Relaxed structures: P-3m1 Ag2F(10-10) on P63/mmc Hf2S(0001)

4 cells of Ag2F(10-10) on 7 of Hf2S(0001), with [1-210] along [1-100]; the film is strained by +3.1% and −1.8% in the plane and −0.9% along its normal. The learned potential PET-MAD placed the film on the substrate, for up to three pairs of terminations. DFT then relaxed up to 6 Å on each side of the interface, with the rest of the substrate held and the rest of the film rigid, and the same atoms of each slab alone.

The interface (40 Ag, 20 F, 28 Hf and 14 S atoms), relaxed in r2SCAN+rVV10:
102
Lattice="0 5.8296 0 -11.7801 -2.9148 0 0 0 38.4" pbc="T T F"
S -10.099 -0.004 7.375
S -6.733 -0.004 7.375
S -3.368 -0.004 7.375
S -8.416 2.911 7.375
S -5.051 2.911 7.375
S -1.685 2.911 7.375
S -0.002 5.826 7.375
Hf -8.414 -0.974 8.91
Hf -5.048 -0.974 8.91
Hf -10.097 1.94 8.91
Hf -6.731 1.94 8.91
Hf -3.365 1.941 8.91
Hf 0.001 1.941 8.91
Hf -1.682 4.855 8.91
Hf -10.097 -1.944 11.319
Hf -8.415 0.971 11.319
Hf -5.049 0.971 11.319
Hf -1.683 0.971 11.319
Hf -6.732 3.886 11.319
Hf -3.366 3.886 11.319
Hf 0 3.886 11.319
S -10.112 0.005 13.077
S -6.722 0.003 13.065
S -3.356 -0.002 13.077
S -8.432 2.911 13.062
S -5.04 2.91 13.058
S -1.675 2.919 13.098
S -0.001 5.828 13.094
Hf -10.088 -1.936 14.839
Hf -8.404 0.975 14.801
Hf -5.023 0.969 14.822
Hf -1.679 0.982 14.847
Hf -6.746 3.883 14.779
Hf -3.393 3.864 14.827
Hf -11.761 0.979 14.875
Hf -5.159 -1 17.143
Hf -8.384 -0.934 17.143
Hf -6.701 1.961 17.116
Hf -1.806 4.854 17.147
Hf -11.761 -0.986 17.24
Hf -3.326 1.936 17.229
Hf -10.004 1.959 17.216
F -3.601 -0.06 18.233
F -10.081 -0.01 18.291
F -5.004 2.906 18.28
F -11.048 -2.61 18.541
Ag -6.961 0.111 19.448
Ag -7.909 3.073 19.386
Ag -1.638 3.163 19.387
Ag -1.525 0.359 19.743
F -11.685 -0.021 20.982
Ag -3.852 3.083 21.038
Ag -9.493 0.197 21.055
Ag -3.918 0.203 21.1
Ag -9.8 3.101 21.25
Ag -7.42 -1.328 21.882
Ag -7.396 1.661 21.865
Ag -1.65 4.559 21.981
Ag -1.639 1.709 22.121
F -5.629 3.09 22.649
F -11.585 -2.789 22.683
F -5.672 0.151 22.71
Ag -9.72 -1.246 23.635
Ag -9.711 1.596 23.631
Ag -3.871 4.543 23.638
Ag -3.891 1.631 23.657
Ag -7.48 0.186 24.495
Ag -1.613 0.192 24.534
Ag -7.488 3.102 24.502
Ag -1.608 3.133 24.53
F -11.589 -1.239 25.313
F -5.699 -1.239 25.313
F -11.589 1.676 25.313
F -5.699 1.676 25.313
Ag -9.789 0.149 26.162
Ag -3.899 0.149 26.162
Ag -9.789 3.064 26.162
Ag -3.899 3.064 26.162
Ag -7.533 -1.28 27.081
Ag -7.533 1.635 27.081
Ag -1.643 1.635 27.081
Ag -1.643 4.549 27.081
F -5.958 0.167 28.133
F -0.068 0.167 28.133
F -5.958 3.082 28.133
F -0.068 3.082 28.133
Ag -9.932 -1.306 28.575
Ag -9.932 1.609 28.575
Ag -4.042 1.609 28.575
Ag -4.042 4.524 28.575
Ag -7.944 0.151 29.906
Ag -2.054 0.151 29.906
Ag -7.944 3.066 29.906
Ag -2.054 3.066 29.906
Ag -10.56 0.154 30.858
Ag -4.67 0.154 30.858
Ag -10.56 3.069 30.858
Ag -4.67 3.069 30.858
F -6.475 -1.312 31.028
F -6.475 1.603 31.028
F -0.585 1.602 31.028
F -0.585 4.517 31.028

The strained slab of P-3m1 Ag2F(10-10) alone (40 Ag and 20 F atoms), relaxed in r2SCAN+rVV10:
60
Lattice="0 5.8296 0 -11.7801 -2.9148 0 0 0 25.6" pbc="T T F"
F -10.705 -1.265 7.113
F -4.814 1.65 7.113
F -10.702 1.65 7.113
F -4.814 4.564 7.113
Ag -6.615 0.193 7.321
Ag -0.725 0.192 7.321
Ag -6.615 3.108 7.321
Ag -0.725 3.109 7.322
Ag -9.224 0.192 8.228
Ag -3.334 0.192 8.227
Ag -9.224 3.108 8.228
Ag -3.334 3.107 8.228
Ag -7.266 -1.264 9.598
Ag -7.267 1.651 9.597
Ag -1.376 1.651 9.597
Ag -1.377 4.566 9.598
F -11.22 -2.727 9.982
F -11.221 0.189 9.984
F -5.33 0.189 9.983
F -5.331 3.103 9.983
Ag -9.671 -1.27 11.015
Ag -9.672 1.644 11.015
Ag -3.781 1.645 11.014
Ag -3.782 4.559 11.016
Ag -7.491 0.199 12.022
Ag -1.601 0.199 12.022
Ag -7.491 3.113 12.022
Ag -1.601 3.113 12.022
F -11.607 -1.232 12.769
F -5.717 -1.232 12.769
F -11.607 1.683 12.769
F -5.717 1.683 12.769
Ag -9.807 0.156 13.618
Ag -3.917 0.156 13.618
Ag -9.807 3.071 13.618
Ag -3.917 3.071 13.618
Ag -7.551 -1.273 14.537
Ag -7.551 1.642 14.537
Ag -1.661 1.642 14.537
Ag -1.661 4.556 14.537
F -5.976 0.174 15.589
F -0.086 0.174 15.589
F -5.976 3.089 15.589
F -0.086 3.089 15.589
Ag -9.95 -1.299 16.031
Ag -9.95 1.616 16.031
Ag -4.06 1.616 16.031
Ag -4.06 4.531 16.031
Ag -7.962 0.158 17.362
Ag -2.072 0.158 17.362
Ag -7.962 3.073 17.362
Ag -2.072 3.073 17.362
Ag -10.578 0.161 18.314
Ag -4.688 0.161 18.314
Ag -10.578 3.076 18.314
Ag -4.688 3.076 18.314
F -6.493 -1.305 18.484
F -6.493 1.61 18.484
F -0.603 1.61 18.484
F -0.603 4.524 18.484
